Relaxed crystal structures

La10Se19 (P42/n), relaxed in r2SCAN+rVV10:
{"group": "P4_2/n", "origin": 2, "cell": {"a": 9.462, "c": 17.107}, "sites": [["La", "4e", 0.75, 0.25, 0.1153], ["La", "8g", 0.043, 0.1528, 0.3795], ["La", "8g", 0.0543, 0.1482, 0.8964], ["Se", "2a", 0.25, 0.25, 0.25], ["Se", "4e", 0.75, 0.25, 0.4341], ["Se", "8g", 0.028, 0.6786, 0.2504], ["Se", "8g", 0.0486, 0.1522, 0.0736], ["Se", "8g", 0.0525, 0.1488, 0.5631], ["Se", "8g", 0.0708, 0.6145, 0.7492]]}

La10Te19 (P42/n), relaxed in r2SCAN+rVV10:
{"group": "P4_2/n", "origin": 2, "cell": {"a": 10.14, "c": 18.379}, "sites": [["La", "4e", 0.75, 0.25, 0.1169], ["La", "8g", 0.0444, 0.1517, 0.3813], ["La", "8g", 0.0519, 0.1483, 0.8926], ["Te", "2a", 0.25, 0.25, 0.25], ["Te", "4e", 0.75, 0.25, 0.4351], ["Te", "8g", 0.0275, 0.6659, 0.2497], ["Te", "8g", 0.0491, 0.1523, 0.0708], ["Te", "8g", 0.0521, 0.1499, 0.5641], ["Te", "8g", 0.0614, 0.6285, 0.7493]]}

Sc10Te19 (P42/n), relaxed in r2SCAN+rVV10:
{"group": "P4_2/n", "origin": 2, "cell": {"a": 9.463, "c": 16.977}, "sites": [["Sc", "4e", 0.75, 0.25, 0.115], ["Sc", "8g", 0.0432, 0.1424, 0.3792], ["Sc", "8g", 0.0471, 0.1469, 0.89], ["Te", "2a", 0.25, 0.25, 0.25], ["Te", "4e", 0.75, 0.25, 0.437], ["Te", "8g", 0.0069, 0.6599, 0.2466], ["Te", "8g", 0.0495, 0.1485, 0.0665], ["Te", "8g", 0.0522, 0.1527, 0.5591], ["Te", "8g", 0.0644, 0.6534, 0.7526]]}

Tm10S19 (P42/n), relaxed in r2SCAN+rVV10:
{"group": "P4_2/n", "origin": 2, "cell": {"a": 8.492, "c": 15.485}, "sites": [["Tm", "4e", 0.75, 0.25, 0.1157], ["Tm", "8g", 0.0412, 0.1516, 0.3786], ["Tm", "8g", 0.0541, 0.1453, 0.8954], ["S", "2a", 0.25, 0.25, 0.25], ["S", "4e", 0.75, 0.25, 0.4356], ["S", "8g", 0.0286, 0.6908, 0.2503], ["S", "8g", 0.0485, 0.1518, 0.0715], ["S", "8g", 0.0537, 0.1491, 0.5618], ["S", "8g", 0.0698, 0.6169, 0.7501]]}

Sc10Se19 (P42/n), relaxed in r2SCAN+rVV10:
{"group": "P4_2/n", "origin": 2, "cell": {"a": 8.686, "c": 15.692}, "sites": [["Sc", "4e", 0.75, 0.25, 0.1173], ["Sc", "8g", 0.0418, 0.151, 0.3804], ["Sc", "8g", 0.0516, 0.1466, 0.892], ["Se", "2a", 0.25, 0.25, 0.25], ["Se", "4e", 0.75, 0.25, 0.4378], ["Se", "8g", 0.0241, 0.6688, 0.2486], ["Se", "8g", 0.0481, 0.1504, 0.0676], ["Se", "8g", 0.0538, 0.1513, 0.5609], ["Se", "8g", 0.0616, 0.631, 0.7506]]}

La10S19 (P42/n), relaxed in r2SCAN+rVV10:
{"group": "P4_2/n", "origin": 2, "cell": {"a": 9.122, "c": 16.323}, "sites": [["La", "4e", 0.75, 0.25, 0.1128], ["La", "8g", 0.0409, 0.1518, 0.3768], ["La", "8g", 0.0564, 0.1465, 0.8985], ["S", "2a", 0.25, 0.25, 0.25], ["S", "4e", 0.75, 0.25, 0.4328], ["S", "8g", 0.0296, 0.6987, 0.2512], ["S", "8g", 0.0488, 0.1512, 0.0755], ["S", "8g", 0.0534, 0.1477, 0.5619], ["S", "8g", 0.082, 0.6103, 0.75]]}

Y10S19 (P42/n), relaxed in r2SCAN+rVV10:
{"group": "P4_2/n", "origin": 2, "cell": {"a": 8.635, "c": 15.723}, "sites": [["Y", "4e", 0.75, 0.25, 0.1153], ["Y", "8g", 0.0411, 0.1517, 0.3783], ["Y", "8g", 0.0545, 0.1456, 0.8962], ["S", "2a", 0.25, 0.25, 0.25], ["S", "4e", 0.75, 0.25, 0.4352], ["S", "8g", 0.0289, 0.6929, 0.2504], ["S", "8g", 0.0485, 0.1518, 0.0722], ["S", "8g", 0.0535, 0.1488, 0.5619], ["S", "8g", 0.0723, 0.615, 0.75]]}

Sm10Te19 (P42/n), relaxed in r2SCAN+rVV10:
{"group": "P4_2/n", "origin": 2, "cell": {"a": 9.892, "c": 17.951}, "sites": [["Sm", "4e", 0.75, 0.25, 0.1182], ["Sm", "8g", 0.0435, 0.1504, 0.3808], ["Sm", "8g", 0.0513, 0.1478, 0.8907], ["Te", "2a", 0.25, 0.25, 0.25], ["Te", "4e", 0.75, 0.25, 0.437], ["Te", "8g", 0.025, 0.6647, 0.2493], ["Te", "8g", 0.0495, 0.1518, 0.0685], ["Te", "8g", 0.0522, 0.1505, 0.5626], ["Te", "8g", 0.0595, 0.6346, 0.7496]]}

Sc10Se19 (P42/n), relaxed in r2SCANh:
{"group": "P4_2/n", "origin": 2, "cell": {"a": 8.715, "c": 15.712}, "sites": [["Sc", "4e", 0.75, 0.25, 0.1169], ["Sc", "8g", 0.0407, 0.151, 0.38], ["Sc", "8g", 0.052, 0.1459, 0.8929], ["Se", "2a", 0.25, 0.25, 0.25], ["Se", "4e", 0.75, 0.25, 0.4378], ["Se", "8g", 0.024, 0.6722, 0.2483], ["Se", "8g", 0.0475, 0.1501, 0.068], ["Se", "8g", 0.0541, 0.1513, 0.5603], ["Se", "8g", 0.0626, 0.6289, 0.751]]}
